Relaxed structures from a DFT study of interstitial H near the interface of HfO2/SiO2 on Si(001)

They can include metastable forms and reference structures, such as a clean host or a free molecule. Learned potentials proposed many of the starting structures, and made any amorphous part.

A periodic cell (H5Hf33O130Si122, charge -1), relaxed in r2SCAN:
290
Lattice="10.8885 0 0 0 10.8885 0 1.0762 -0.3654 37.9438" pbc="T T T"
O 2.866 2.722 0.134
O 8.328 8.106 0.184
Si 9.473 9.261 0.246
Si 4.045 3.848 0.276
Si 1.601 1.727 0.408
Si 2.014 7.04 0.357
Si 4.114 9.38 0.412
Si 7.21 6.965 0.483
Si 7.521 1.791 0.553
Si 9.193 3.571 0.595
Si 0.253 8.139 1.529
Si 2.835 0.044 1.606
Si 5.685 2.772 1.643
Si 8.495 0.012 1.701
Si 3.038 5.456 1.707
Si 5.644 8.187 1.736
Si 0.112 2.757 1.847
Si 8.317 5.378 1.786
Si 4.282 1.37 2.97
Si 9.795 6.787 2.989
Si 1.539 9.521 2.991
Si 7.046 9.566 3.039
Si 1.573 4.151 3.064
Si 4.351 6.794 3.121
Si 9.793 1.286 3.187
Si 6.938 4.095 3.151
Si 5.64 0.018 4.38
Si 2.939 2.73 4.372
Si 8.359 2.697 4.437
Si 0.225 5.482 4.435
Si 2.922 8.18 4.383
Si 8.415 8.158 4.364
Si 5.654 5.457 4.529
Si 0.266 10.827 4.488
Si 1.617 1.362 5.787
Si 6.991 1.354 5.783
Si 4.261 4.071 5.802
Si 9.744 4.082 5.774
Si 1.578 6.836 5.783
Si 7.068 6.827 5.802
Si 4.295 9.533 5.763
Si 9.745 9.488 5.795
Si 8.371 -0.014 7.117
Si 0.224 2.717 7.135
Si 5.645 2.719 7.144
Si 2.919 5.461 7.138
Si 5.672 8.18 7.14
Si 2.961 0.008 7.162
Si 8.402 5.44 7.164
Si 0.215 8.149 7.167
Si 9.727 1.349 8.483
Si 4.322 1.367 8.534
Si 1.572 4.103 8.499
Si 7.01 4.072 8.503
Si 4.304 6.797 8.499
Si 9.753 6.796 8.544
Si 1.58 9.518 8.506
Si 7.037 9.537 8.511
Si 11.068 -0.033 9.842
Si 5.703 0.013 9.882
Si 8.358 2.695 9.86
Si 2.962 2.772 9.852
Si 5.659 5.434 9.871
Si 11.106 5.428 9.895
Si 2.96 8.168 9.867
Si 8.376 8.166 9.888
Si 1.566 1.37 11.096
Si 9.694 4.068 11.211
Si 1.593 6.806 11.229
Si 6.999 6.804 11.236
Si 4.363 9.521 11.214
Si 7.037 1.35 11.302
Si 4.331 4.091 11.288
Si 9.716 9.525 11.282
Si 2.979 0.075 12.421
Si 11.059 2.637 12.465
Si 8.345 5.443 12.589
Si 2.975 5.501 12.618
Si 11.117 8.156 12.596
Si 8.343 -0.045 12.714
Si 5.697 2.723 12.683
Si 5.687 8.163 12.652
Si 1.543 4.026 13.725
Si 1.678 9.592 13.761
Si 9.741 6.788 13.949
Si 4.296 1.299 13.953
Si 9.775 1.319 13.975
Si 7.037 4.111 14.061
Si 4.267 6.891 14.072
Si 7.015 9.471 14.167
Si 2.639 2.503 15.088
Si 10.956 5.162 15.1
Si 0.562 0.167 15.183
Si 3.292 8.755 15.234
Si 8.72 2.954 15.271
Si 5.109 10.386 15.261
Si 5.856 5.731 15.355
Si 8.246 7.828 15.471
O 1.584 1.366 15.614
O 9.887 4.048 15.688
O 7.03 6.79 15.764
H 0.863 5.812 16.164
O 3.05 3.33 16.417
O 8.137 2.195 16.568
O 11.212 10.22 16.576
H 5.383 -0.07 16.659
O 5.118 5.362 16.742
O 2.504 8.632 16.699
O 8.929 8.075 16.948
H 7.764 4.444 17.535
Si 1.293 9.334 17.551
O 5.975 3.111 17.878
Si 7.734 2.997 17.978
Si 2.549 3.391 17.963
O 10.017 5.871 17.985
O 1.04 3.963 18.05
Si 5.209 4.484 18.106
Si 9.799 7.456 18.187
O 11.238 8.207 18.226
O 2.683 1.897 18.555
O 9.356 3.312 18.647
O 3.674 4.324 18.664
Si 10.489 4.446 18.667
O 1.976 10.242 18.706
O 7.489 1.746 19.069
O 5.994 5.379 19.233
Si 2.081 0.761 19.512
O 9.015 7.727 19.616
O 0.582 1.27 19.883
O 6.654 10.194 19.974
Si 7.53 0.691 20.23
O 10.792 4.835 20.22
O 9.106 0.285 20.454
Si 6.376 5.168 20.775
O 2.949 0.597 20.866
Si 10.383 1.058 21.026
O 7.83 4.589 21.165
Si 9.211 8.004 21.201
Hf 6.012 8.863 21.247
O 6.347 6.677 21.422
O 5.282 4.157 21.459
O 10.367 8.983 21.565
O 7.086 1.268 21.681
O 3.264 5.786 21.655
Hf 9.751 4.487 21.776
O 10.051 2.443 21.893
O 4.168 8.269 21.893
O 7.847 8.569 22.002
O 9.359 6.612 22.088
O 1.565 7.736 22.122
O 2.833 3.172 22.167
Si 3.881 4.387 22.187
O 11.046 0.307 22.318
Si 3.026 7.215 22.35
O 5.412 10.297 22.561
Hf 3.145 1.061 22.771
O 11.291 4.836 23.138
Hf 0.697 9.265 23.094
Hf 7.563 6.614 23.25
O 2.591 9.984 23.28
Hf 6.576 0.873 23.526
O 4.893 1.981 23.581
O 1.593 1.834 23.735
O 3.829 4.621 23.849
O 6.458 5.012 23.819
Hf 10.435 1.564 23.924
O 8.855 4.871 23.939
O 8.414 1.996 24.021
O 3.339 7.226 24.031
O 5.881 7.607 24.016
Hf 4.452 9.197 24.089
Hf 1.839 3.85 24.165
O 11.449 7.858 24.632
Hf 10.411 6.063 24.688
O 8.684 7.446 24.745
O 10.635 10.627 24.718
O 6.212 10.153 24.886
Hf 7.512 3.625 24.998
Hf 5.038 5.942 24.974
O 3.712 0.363 25.058
O 10.995 3.086 25.251
O 6.573 1.687 25.546
O 1.357 5.508 25.451
Hf 4.536 2.221 25.707
O 2.71 3.035 25.899
O 5.587 4.032 25.938
Hf 2.144 7.337 25.98
O 3.71 8.787 26.002
O 6.676 6.298 26.332
O 3.744 6.04 26.494
O 8.6 9.78 26.498
O 9.771 6.02 26.576
Hf 6.82 -0.225 26.736
Hf 8.286 7.595 26.74
O 1.452 0.79 26.847
O 1.275 9.136 26.849
Hf 10.519 10.437 26.762
O 7.989 3.774 26.902
Hf 3.023 10.489 26.876
O 9.92 1.466 27.034
Hf 0.931 2.73 27.135
O 4.683 0.911 27.351
O 6.485 8.844 27.55
Hf 6.495 4.927 27.879
O 9.967 7.96 27.995
O 1.925 6.916 28.051
O 7.26 1.144 28.187
O 10.381 3.932 28.189
O 2.226 3.811 28.311
Hf 8.867 2.513 28.363
O 4.89 3.684 28.459
Hf 3.363 5.493 28.472
O 8.017 6.179 28.536
Hf 9.948 5.878 28.714
O 5.208 6.408 28.839
O 2.772 9.723 28.848
O 10.615 10.347 28.86
Hf 0.826 8.528 28.953
Hf 5.586 1.886 29.191
O 0.919 1.883 29.348
O 7.286 3.478 29.398
Hf 5.756 8.345 29.372
O 5.395 10.499 29.661
O 3.716 1.517 29.895
O 11.051 6.957 30.099
Hf 2.353 2.988 30.185
O 9.269 1.89 30.262
O 2.893 5.135 30.369
O 7.369 8.217 30.36
Hf 3.585 10.371 30.505
Hf 10.891 0.504 30.566
O 9.529 4.667 30.739
O 4.397 8.483 30.884
O 0.928 9.374 30.869
O 5.847 2.504 31.235
Hf 7.921 3.253 31.377
O 1.935 0.866 31.603
O 1.054 3.7 31.647
Si 7.703 8.418 31.926
Si 10.573 4.512 31.951
O 3.504 3.399 32.058
O 7.069 4.936 32.072
Hf 11.158 7.88 32.114
O 2.388 7.226 32.25
O 9.166 7.861 32.19
O 9.877 0.097 32.264
O 7.454 9.966 32.303
Hf 2.508 5.198 32.441
Si 4.825 2.61 32.505
O 7.812 1.722 32.625
O 11.23 5.828 32.607
O 3.206 9.848 32.697
O 6.5 7.601 32.752
Si 8.406 0.258 32.909
O 4.247 1.134 32.892
O 4.722 5.956 32.936
Hf 4.051 7.965 32.942
Si 2.737 0.485 32.987
O 9.768 3.601 33.066
Si 6.371 5.948 33.084
O 5.434 3.323 33.843
O 11.19 8.721 33.917
O 1.917 0.784 34.312
O 2.433 5.206 34.408
O 8.263 0.073 34.535
O 7.18 5.843 34.501
Si 9.982 3.446 34.723
O 3.412 7.626 34.807
O 11.506 2.889 35.074
O 9.252 7.47 35.236
O 3.483 2.542 35.331
O 8.788 2.517 35.255
O 9.633 4.918 35.282
Si 10.752 8.139 35.347
Si 1.952 1.959 35.439
Si 5.11 2.8 35.368
Si 2.44 6.459 35.426
Si 7.812 1.247 35.548
O 6.198 1.573 35.514
Si 8.479 6.064 35.465
O 11.82 6.984 35.722
O 5.44 3.802 36.615
O 10.804 9.221 36.593
O 1.862 1.266 36.904
O 2.869 5.889 36.892
O 8.157 0.781 37.049
O 7.858 5.996 36.967
H 5.842 9.588 37.147
H 10.756 3.631 37.212
O 4.111 7.879 37.874

A periodic cell (H5Hf33O130Si122, charge -1), relaxed in r2SCAN:
290
Lattice="10.8885 0 0 0 10.8885 0 1.0762 -0.3654 37.9438" pbc="T T T"
O 2.859 2.742 0.115
O 8.323 8.124 0.167
Si 9.467 9.28 0.249
Si 4.04 3.867 0.275
Si 1.6 1.745 0.411
Si 2.01 7.061 0.368
Si 4.108 9.398 0.405
Si 7.207 6.985 0.485
Si 7.519 1.812 0.558
Si 9.192 3.593 0.589
Si 0.249 8.163 1.53
Si 2.836 0.064 1.602
Si 5.682 2.795 1.64
Si 8.493 0.034 1.702
Si 3.038 5.477 1.709
Si 5.641 8.21 1.731
Si 0.111 2.781 1.843
Si 8.318 5.4 1.781
Si 4.279 1.393 2.966
Si 9.792 6.81 2.987
Si 1.538 9.545 2.988
Si 7.042 9.589 3.035
Si 6.936 4.119 3.144
Si 1.57 4.174 3.062
Si 4.352 6.817 3.119
Si 9.793 1.309 3.183
Si 5.638 0.043 4.375
Si 8.357 2.722 4.429
Si 2.938 2.755 4.369
Si 0.224 5.508 4.432
Si 2.921 8.204 4.377
Si 8.412 8.185 4.36
Si 0.266 -0.036 4.484
Si 5.656 5.481 4.524
Si 1.616 1.389 5.781
Si 6.989 1.382 5.774
Si 4.262 4.097 5.796
Si 9.74 4.109 5.765
Si 1.577 6.863 5.778
Si 7.065 6.855 5.795
Si 9.745 9.514 5.79
Si 4.293 9.559 5.755
Si 8.37 0.016 7.106
Si 0.222 2.746 7.123
Si 5.645 2.745 7.137
Si 2.923 5.49 7.13
Si 5.667 8.206 7.132
Si 2.961 0.035 7.155
Si 8.403 5.473 7.153
Si 0.216 8.177 7.163
Si 4.323 1.391 8.527
Si 9.726 1.379 8.471
Si 1.573 4.131 8.482
Si 7.006 4.112 8.487
Si 4.297 6.831 8.497
Si 9.755 6.823 8.537
Si 1.584 9.547 8.501
Si 7.035 9.563 8.494
Si 11.068 -0.003 9.829
Si 8.36 2.741 9.836
Si 2.96 2.803 9.836
Si 5.699 0.026 9.869
Si 5.655 5.467 9.862
Si 11.121 5.463 9.881
Si 2.955 8.201 9.875
Si 8.373 8.197 9.872
Si 1.569 1.397 11.081
Si 9.709 4.105 11.187
Si 1.592 6.835 11.242
Si 6.987 6.851 11.222
Si 4.377 9.534 11.228
Si 7.028 1.396 11.253
Si 4.302 4.141 11.271
Si 9.713 9.556 11.265
Si 2.978 0.1 12.409
Si 11.073 2.677 12.45
Si 8.357 5.49 12.543
Si 5.675 2.756 12.624
Si 3.012 5.578 12.643
Si 11.097 8.184 12.601
Si 8.345 0.022 12.657
Si 5.672 8.156 12.688
Si 1.551 4.082 13.7
Si 1.704 9.59 13.753
Si 4.29 1.343 13.933
Si 9.799 1.331 13.947
Si 7.035 4.15 13.953
Si 9.697 6.827 13.968
Si 7.028 9.564 14.101
Si 4.403 6.787 14.183
Si 2.626 2.548 15.066
Si 10.935 5.186 15.071
Si 0.59 0.177 15.151
Si 8.708 3.001 15.153
Si 3.331 8.704 15.192
Si 5.099 10.405 15.215
Si 8.217 7.979 15.464
O 1.578 1.403 15.597
Si 6.228 5.646 15.631
O 9.874 4.058 15.68
O 6.82 7.194 15.743
H 0.833 5.81 16.16
O 3.022 3.35 16.429
O 8.036 2.293 16.474
H 7.408 5.077 16.457
H 5.38 -0.05 16.616
O 11.233 10.251 16.566
O 2.521 8.638 16.674
O 5.077 5.378 16.797
O 8.925 8.155 16.958
Si 1.318 9.344 17.514
Si 7.764 2.727 18.001
Si 2.52 3.394 17.961
O 10.006 5.938 17.979
O 6.288 3.394 18.122
O 0.981 3.95 18.068
Si 5.223 4.614 18.196
Si 9.794 7.531 18.178
O 11.247 8.244 18.224
O 9.116 3.517 18.497
O 2.628 1.903 18.565
Si 10.422 4.501 18.612
O 3.708 4.242 18.701
O 1.99 10.238 18.696
O 7.557 1.412 18.909
O 5.894 5.557 19.344
Si 2.044 0.748 19.503
O 9.025 7.758 19.632
O 11.414 1.229 19.872
O 6.658 10.056 19.984
Si 7.527 0.534 20.24
O 10.664 4.738 20.195
O 9.1 0.213 20.546
Si 6.358 5.159 20.836
O 2.902 0.598 20.869
Si 10.386 1.01 21.069
O 7.805 4.518 21.135
Si 9.194 7.984 21.226
Hf 5.991 8.773 21.291
O 5.264 4.122 21.478
O 6.355 6.636 21.543
O 7.017 1.242 21.601
O 10.347 8.951 21.635
O 3.245 5.752 21.682
Hf 9.708 4.456 21.818
O 10.04 2.405 21.908
O 4.141 8.226 21.912
O 7.84 8.546 22.048
O 9.318 6.571 22.084
O 2.805 3.149 22.186
Si 3.864 4.353 22.209
O 1.541 7.69 22.167
O 11.086 0.284 22.346
Si 3.004 7.178 22.386
O 5.413 10.249 22.564
Hf 3.107 1.033 22.774
Hf 0.691 9.232 23.14
O 11.276 4.812 23.153
Hf 7.572 6.618 23.329
O 2.588 9.952 23.293
Hf 6.56 0.857 23.493
O 4.87 1.94 23.565
O 1.58 1.813 23.77
O 6.454 4.994 23.839
O 3.824 4.584 23.87
Hf 10.425 1.54 23.957
O 8.394 1.975 23.992
O 8.846 4.862 23.967
O 3.335 7.195 24.061
O 5.873 7.602 24.063
Hf 4.443 9.185 24.118
Hf 1.825 3.829 24.185
Hf 10.416 6.033 24.733
O 11.452 7.829 24.676
O 10.62 10.601 24.738
O 8.716 7.45 24.788
O 6.208 10.156 24.88
Hf 7.493 3.599 25.016
Hf 5.028 5.917 24.995
O 3.701 0.335 25.071
O 10.976 3.072 25.269
O 6.561 1.675 25.524
O 1.362 5.48 25.477
Hf 4.522 2.196 25.702
O 2.7 3.011 25.916
O 5.576 4.007 25.953
Hf 2.147 7.317 26.015
O 3.705 8.772 26.029
O 6.685 6.275 26.338
O 3.746 6.02 26.519
O 8.591 9.768 26.519
O 9.773 5.996 26.611
Hf 6.812 -0.236 26.737
Hf 8.286 7.585 26.779
Hf 10.511 10.417 26.791
O 1.441 0.773 26.858
O 7.983 3.756 26.911
O 1.273 9.121 26.873
Hf 3.013 10.475 26.901
O 9.909 1.447 27.039
Hf 0.928 2.713 27.162
O 4.677 0.907 27.352
O 6.474 8.834 27.553
Hf 6.497 4.916 27.899
O 9.964 7.95 28.016
O 1.934 6.906 28.077
O 7.248 1.139 28.181
O 10.375 3.913 28.205
O 2.221 3.799 28.328
Hf 8.863 2.495 28.377
O 4.886 3.688 28.483
Hf 3.372 5.473 28.502
O 8.014 6.173 28.555
Hf 9.945 5.857 28.747
O 5.213 6.402 28.854
O 2.765 9.72 28.87
O 10.607 10.334 28.878
Hf 0.825 8.514 28.977
Hf 5.581 1.881 29.201
O 0.911 1.87 29.353
O 7.286 3.469 29.406
Hf 5.751 8.343 29.384
O 5.395 10.5 29.667
O 3.71 1.512 29.897
O 11.055 6.94 30.112
Hf 2.343 2.976 30.204
O 9.263 1.879 30.273
O 2.888 5.12 30.388
O 7.368 8.219 30.362
Hf 3.589 10.37 30.524
Hf 10.886 0.492 30.585
O 9.526 4.665 30.74
O 4.394 8.481 30.891
O 0.914 9.364 30.886
O 5.838 2.501 31.238
Hf 7.915 3.246 31.394
O 1.93 0.86 31.608
O 1.042 3.688 31.66
Si 7.699 8.409 31.932
Si 10.563 4.506 31.96
O 3.491 3.384 32.071
O 7.059 4.93 32.071
Hf 11.153 7.87 32.137
O 9.16 7.846 32.191
O 9.869 0.095 32.278
O 2.383 7.214 32.256
O 7.451 9.955 32.314
Si 4.819 2.6 32.513
Hf 2.501 5.186 32.465
O 7.796 1.709 32.626
O 11.223 5.818 32.621
O 6.491 7.592 32.749
O 3.194 9.839 32.701
Si 8.396 0.25 32.924
O 4.245 1.116 32.881
O 4.713 5.947 32.944
Si 2.731 0.477 32.996
Hf 4.043 7.956 32.956
O 9.744 3.597 33.064
Si 6.364 5.94 33.09
O 5.432 3.315 33.843
O 11.182 8.727 33.922
O 1.91 0.781 34.316
O 2.427 5.207 34.424
O 8.248 0.071 34.546
O 7.176 5.84 34.501
Si 9.968 3.445 34.727
O 3.402 7.625 34.811
O 11.495 2.888 35.059
O 8.77 2.518 35.248
O 9.245 7.473 35.227
O 3.474 2.546 35.315
O 9.625 4.921 35.275
Si 1.943 1.963 35.442
Si 5.101 2.803 35.374
Si 2.429 6.462 35.443
Si 10.741 8.148 35.357
O 6.184 1.572 35.518
Si 8.473 6.068 35.47
Si 7.798 1.247 35.561
O 11.808 6.987 35.719
O 5.433 3.817 36.606
O 10.799 9.235 36.59
O 1.855 1.277 36.904
O 2.859 5.9 36.904
O 7.854 6.006 36.967
O 8.152 0.79 37.056
H 5.832 9.602 37.134
H 10.752 3.646 37.201
O 4.104 7.896 37.864

A periodic cell (H5Hf33O130Si122, charge -1), relaxed in r2SCAN:
290
Lattice="10.8885 0 0 0 10.8885 0 1.0762 -0.3654 37.9438" pbc="T T T"
O 2.844 2.731 0.138
O 8.304 8.116 0.185
Si 9.454 9.266 0.249
Si 4.027 3.852 0.28
Si 1.582 1.733 0.412
Si 1.993 7.044 0.362
Si 4.088 9.388 0.416
Si 7.19 6.972 0.484
Si 7.502 1.797 0.558
Si 9.17 3.58 0.599
Si 0.229 8.143 1.534
Si 2.812 0.051 1.613
Si 5.663 2.776 1.648
Si 8.473 0.018 1.705
Si 3.017 5.462 1.711
Si 5.62 8.193 1.736
Si 0.089 2.763 1.848
Si 8.293 5.386 1.792
Si 4.256 1.379 2.976
Si 9.768 6.796 2.996
Si 1.512 9.529 2.996
Si 7.019 9.574 3.041
Si 1.546 4.159 3.066
Si 4.326 6.804 3.124
Si 9.767 1.295 3.19
Si 6.911 4.103 3.155
Si 5.612 0.025 4.384
Si 2.91 2.74 4.377
Si 8.331 2.705 4.44
Si 0.197 5.488 4.44
Si 2.894 8.188 4.387
Si 8.384 8.168 4.369
Si 5.626 5.466 4.532
Si 0.237 10.836 4.493
Si 1.585 1.374 5.791
Si 6.961 1.364 5.786
Si 4.23 4.083 5.806
Si 9.713 4.091 5.779
Si 1.548 6.845 5.787
Si 7.035 6.838 5.807
Si 4.264 9.542 5.767
Si 9.711 9.501 5.8
Si 8.338 -0.001 7.125
Si 5.614 2.731 7.144
Si 11.079 2.727 7.141
Si 2.888 5.472 7.145
Si 5.637 8.19 7.146
Si 2.927 0.018 7.164
Si 8.369 5.451 7.167
Si 11.067 8.156 7.168
Si 4.289 1.38 8.531
Si 9.691 1.365 8.494
Si 1.535 4.117 8.505
Si 6.974 4.086 8.506
Si 4.269 6.811 8.51
Si 9.716 6.808 8.549
Si 1.54 9.528 8.504
Si 7.002 9.546 8.516
Si 11.024 -0.03 9.845
Si 2.927 2.781 9.849
Si 5.664 0.024 9.88
Si 8.322 2.72 9.87
Si 5.629 5.449 9.88
Si 11.068 5.444 9.902
Si 2.913 8.182 9.87
Si 8.338 8.175 9.897
Si 1.531 1.373 11.084
Si 9.652 4.099 11.229
Si 1.541 6.831 11.241
Si 4.315 9.539 11.211
Si 7 1.361 11.296
Si 4.288 4.106 11.284
Si 6.967 6.816 11.256
Si 9.675 9.528 11.296
Si 2.929 0.083 12.428
Si 11.026 2.643 12.442
Si 2.925 5.515 12.608
Si 8.342 5.501 12.635
Si 5.635 8.185 12.646
Si 11.068 8.17 12.635
Si 8.291 -0.039 12.714
Si 5.65 2.728 12.667
Si 1.484 4.043 13.703
Si 1.633 9.611 13.787
Si 4.243 1.32 13.947
Si 9.76 1.31 13.95
Si 6.989 4.12 14.031
Si 4.202 6.919 14.058
Si 9.706 6.864 14.065
Si 6.94 9.495 14.167
Si 2.597 2.547 15.07
Si 10.921 5.175 15.112
Si 0.542 0.195 15.22
Si 8.698 2.959 15.194
Si 5.812 5.761 15.296
Si 3.227 8.76 15.27
Si 5.038 10.406 15.263
O 1.539 1.428 15.618
Si 8.153 7.927 15.555
O 9.821 4.062 15.678
O 7.008 6.774 15.705
H 0.9 5.679 16.187
O 3.051 3.363 16.4
O 8.147 2.183 16.521
H 10.656 7.546 16.551
O 11.22 10.298 16.637
H 5.336 -0.042 16.655
O 5.098 5.42 16.718
O 2.444 8.615 16.728
O 8.592 8.249 17.093
Si 1.293 9.391 17.62
O 6.452 3.551 17.889
Si 9.93 7.582 17.927
Si 7.848 2.731 18.016
Si 2.587 3.429 17.954
O 10.02 5.913 18.019
O 1.054 3.971 18.07
Si 5.307 4.669 18.121
O 9.214 3.473 18.505
O 11.218 8.48 18.533
O 2.741 1.966 18.594
O 3.808 4.281 18.633
Si 10.489 4.517 18.637
O 2.132 10.33 18.65
O 7.441 1.526 18.986
O 5.957 5.576 19.295
Si 2.145 0.8 19.515
O 9.072 7.711 19.546
O 0.623 1.272 19.873
O 6.691 10.09 19.971
Si 7.569 0.55 20.248
O 10.756 4.696 20.219
O 9.168 0.273 20.415
Si 6.391 5.17 20.802
O 2.994 0.621 20.878
Si 10.439 1.032 21.029
O 7.832 4.513 21.09
Si 9.234 7.954 21.105
Hf 6.035 8.786 21.263
O 5.287 4.129 21.425
O 6.355 6.631 21.521
O 10.33 8.946 21.642
O 7.127 1.206 21.653
O 3.277 5.761 21.659
Hf 9.733 4.467 21.803
O 10.063 2.405 21.894
O 4.178 8.239 21.905
O 9.345 6.562 22.043
O 7.869 8.517 21.989
O 1.575 7.704 22.132
O 2.844 3.157 22.18
Si 3.901 4.364 22.188
O 11.106 0.285 22.312
Si 3.036 7.189 22.361
O 5.456 10.254 22.562
Hf 3.152 1.038 22.791
O 11.306 4.817 23.144
Hf 0.702 9.23 23.1
Hf 7.613 6.64 23.285
O 2.614 9.96 23.28
Hf 6.598 0.849 23.521
O 4.919 1.953 23.569
O 1.604 1.822 23.75
O 3.862 4.598 23.849
O 6.491 5.011 23.818
Hf 10.452 1.549 23.922
O 8.877 4.869 23.95
O 8.425 1.993 24.005
O 3.36 7.2 24.04
O 5.906 7.611 24.044
Hf 4.47 9.181 24.088
Hf 1.86 3.837 24.166
O 11.479 7.831 24.65
Hf 10.444 6.038 24.715
O 10.637 10.615 24.717
O 8.739 7.454 24.772
O 6.226 10.152 24.892
Hf 7.526 3.616 25.002
Hf 5.064 5.93 24.972
O 3.723 0.358 25.056
O 11.004 3.076 25.253
O 6.595 1.676 25.541
O 1.389 5.485 25.466
Hf 4.557 2.208 25.704
O 2.73 3.02 25.901
O 5.608 4.019 25.934
Hf 2.173 7.325 25.99
O 3.727 8.782 26.006
O 6.708 6.284 26.332
O 3.776 6.029 26.501
O 8.616 9.772 26.513
O 9.795 6 26.596
Hf 6.835 -0.234 26.743
O 1.464 0.782 26.845
Hf 8.309 7.588 26.759
Hf 10.536 10.429 26.764
O 8.006 3.763 26.906
O 1.292 9.127 26.855
Hf 3.036 10.482 26.877
O 9.933 1.457 27.037
Hf 0.945 2.721 27.136
O 4.699 0.904 27.349
O 6.499 8.833 27.555
Hf 6.515 4.92 27.883
O 9.985 7.947 28.007
O 1.951 6.91 28.059
O 7.271 1.138 28.191
O 10.398 3.919 28.199
O 2.24 3.8 28.314
Hf 8.882 2.503 28.367
O 4.906 3.679 28.458
Hf 3.385 5.478 28.477
O 8.034 6.171 28.547
Hf 9.965 5.863 28.73
O 5.227 6.4 28.847
O 2.785 9.721 28.851
O 10.628 10.337 28.862
Hf 0.844 8.519 28.958
Hf 5.598 1.882 29.193
O 0.929 1.872 29.35
O 7.299 3.47 29.402
Hf 5.764 8.339 29.375
O 5.407 10.497 29.664
O 3.727 1.514 29.896
O 11.072 6.947 30.106
Hf 2.359 2.98 30.189
O 9.28 1.883 30.268
O 2.906 5.125 30.372
O 7.378 8.214 30.361
Hf 3.598 10.369 30.509
Hf 10.9 0.495 30.569
O 9.537 4.665 30.741
O 4.406 8.48 30.888
O 0.937 9.368 30.873
O 5.853 2.502 31.238
Hf 7.93 3.247 31.381
O 1.944 0.862 31.604
O 1.06 3.696 31.65
Si 7.711 8.411 31.927
Si 10.579 4.509 31.956
O 3.507 3.391 32.063
O 7.074 4.929 32.073
Hf 11.166 7.875 32.119
O 9.173 7.851 32.189
O 9.885 0.091 32.269
O 2.394 7.221 32.252
O 7.463 9.957 32.309
Hf 2.515 5.192 32.444
Si 4.831 2.605 32.508
O 7.817 1.714 32.626
O 11.236 5.823 32.614
O 3.211 9.844 32.701
O 6.506 7.594 32.751
Si 8.414 0.251 32.913
O 4.255 1.127 32.894
O 4.725 5.951 32.936
Hf 4.056 7.961 32.945
Si 2.743 0.481 32.989
O 9.768 3.599 33.067
Si 6.375 5.942 33.083
O 5.435 3.321 33.846
O 11.189 8.721 33.92
O 1.918 0.782 34.311
O 2.437 5.203 34.411
O 8.265 0.071 34.54
O 7.179 5.838 34.502
Si 9.98 3.444 34.725
O 3.414 7.622 34.809
O 11.504 2.888 35.073
O 9.25 7.467 35.236
O 3.48 2.538 35.331
O 8.784 2.516 35.255
O 9.631 4.917 35.283
Si 10.749 8.139 35.35
Si 1.949 1.957 35.439
Si 5.107 2.798 35.371
Si 2.439 6.457 35.428
O 6.195 1.571 35.514
Si 8.476 6.062 35.467
Si 7.808 1.245 35.55
O 11.818 6.983 35.72
O 5.431 3.8 36.619
O 10.795 9.219 36.596
O 1.851 1.266 36.904
O 2.86 5.889 36.897
O 7.851 5.996 36.967
O 8.148 0.784 37.052
H 5.812 9.599 37.15
H 10.734 3.638 37.214
O 4.082 7.889 37.878
